Relaxed point defects in Cu2ZnGeSeS3 (Cm)

Each is one defect in a periodic cell, named by the atoms that it adds and removes. Nearby atoms may have rearranged, and its site needn't be the most stable one. Unless it was free, the lattice is the bulk crystal's, which may come from another functional.

One interstitial Zn atom (Cu12Ge6S18Se6Zn7, charge +1, atomic moments summing to 0.8 μB), relaxed in r2SCAN:
49
Lattice="-7.5833 3.7704 5.3682 7.6079 -3.7704 5.4012 7.5956 7.5408 0.0165" pbc="T T T"
S 1.921 1.76 1.224
S 5.666 5.664 1.205
Ge 2 4.006 2.529
Zn 2.079 -0.18 2.55
Zn 0.075 1.948 2.642
Zn 5.73 3.767 2.603
Ge 5.521 7.397 2.619
S 7.635 3.793 3.934
S 3.865 0.014 3.997
Se -3.924 3.743 4.034
Se 11.37 3.793 4.015
S -0.066 3.858 3.976
Se 7.515 7.434 4.02
Se -0.065 7.525 4.038
S 3.777 7.514 4.007
Se 7.549 0.008 4.101
Se 3.844 3.789 4.097
Cu 3.757 -1.777 5.342
Cu -0.026 1.992 5.336
Cu -3.72 5.74 5.305
Cu 7.58 -2.043 5.398
Cu 3.779 1.774 5.415
Cu 11.409 1.782 5.351
Cu 7.585 2.051 5.385
Cu 3.805 5.75 5.429
Cu 3.809 9.269 5.403
Cu -0.009 9.524 5.353
Cu 7.628 5.355 5.528
Cu -0.026 5.602 5.485
S 9.521 2.091 6.53
S 1.862 1.849 6.615
S -1.913 1.964 6.615
S 5.683 1.995 6.622
S 1.897 5.686 6.647
S 1.884 9.286 6.593
S 5.648 -1.991 6.711
S -1.932 5.589 6.668
S 5.702 5.604 6.671
S 9.512 5.775 6.661
Zn 5.742 7.572 7.944
Ge 1.814 0.049 7.988
Zn 5.596 0.175 8.025
Ge -1.909 3.765 8.008
Zn 1.915 3.763 7.982
Ge 5.644 3.789 8.021
Zn 9.511 3.862 7.998
Ge 1.877 7.508 7.99
S 7.598 7.526 9.339
S 3.82 3.768 9.352

Zn in place of one Se atom (Cu12Ge6S18Se5Zn7, charge -1, atomic moments summing to 0.8 μB), loosely relaxed in r2SCAN:
48
Lattice="-7.5833 3.7704 5.3682 7.6079 -3.7704 5.4012 7.5956 7.5408 0.0165" pbc="T T T"
S 5.66 5.76 1.207
S 1.826 1.899 1.302
Zn 5.702 3.841 2.509
Ge 1.873 3.775 2.551
Ge 5.63 7.524 2.696
Zn 1.802 0.044 2.905
S 0.058 3.8 3.92
S 7.637 3.873 3.911
S 3.631 7.487 3.851
Se 7.48 0.048 4.038
S 3.799 0.076 4.029
Se 3.747 3.788 4.01
Se 11.419 3.83 3.981
Se -0.076 7.566 4.032
Se -3.82 3.754 4.071
Zn -0.173 0.108 4.36
Cu 7.555 2.078 5.299
Cu 7.564 -1.945 5.393
Cu 3.791 -1.721 5.36
Cu 3.875 1.806 5.406
Cu 11.39 1.835 5.36
Cu -0.043 5.522 5.401
Cu -3.845 5.763 5.429
Cu 3.725 5.778 5.354
Cu 3.842 9.203 5.352
Cu 0.056 9.568 5.434
Cu 0.257 2.321 5.55
Cu 7.614 5.339 5.56
S -1.604 1.194 5.979
S 5.645 -1.967 6.631
S 9.467 1.814 6.572
S 5.632 5.463 6.627
S -1.927 5.689 6.636
S 9.495 5.771 6.638
S 5.738 1.905 6.667
S 1.867 5.757 6.656
S 1.969 9.476 6.68
S 2.045 1.905 6.757
Ge -2.033 3.624 7.798
Zn 5.727 -0.071 7.949
Zn 9.422 3.75 7.898
Zn 5.843 7.453 7.884
Ge 1.885 0.032 8.046
Ge 5.62 3.696 8.045
Ge 1.911 7.621 7.951
Zn 1.888 3.869 8.093
S 0.056 0.024 9.36
S 3.822 3.777 9.394
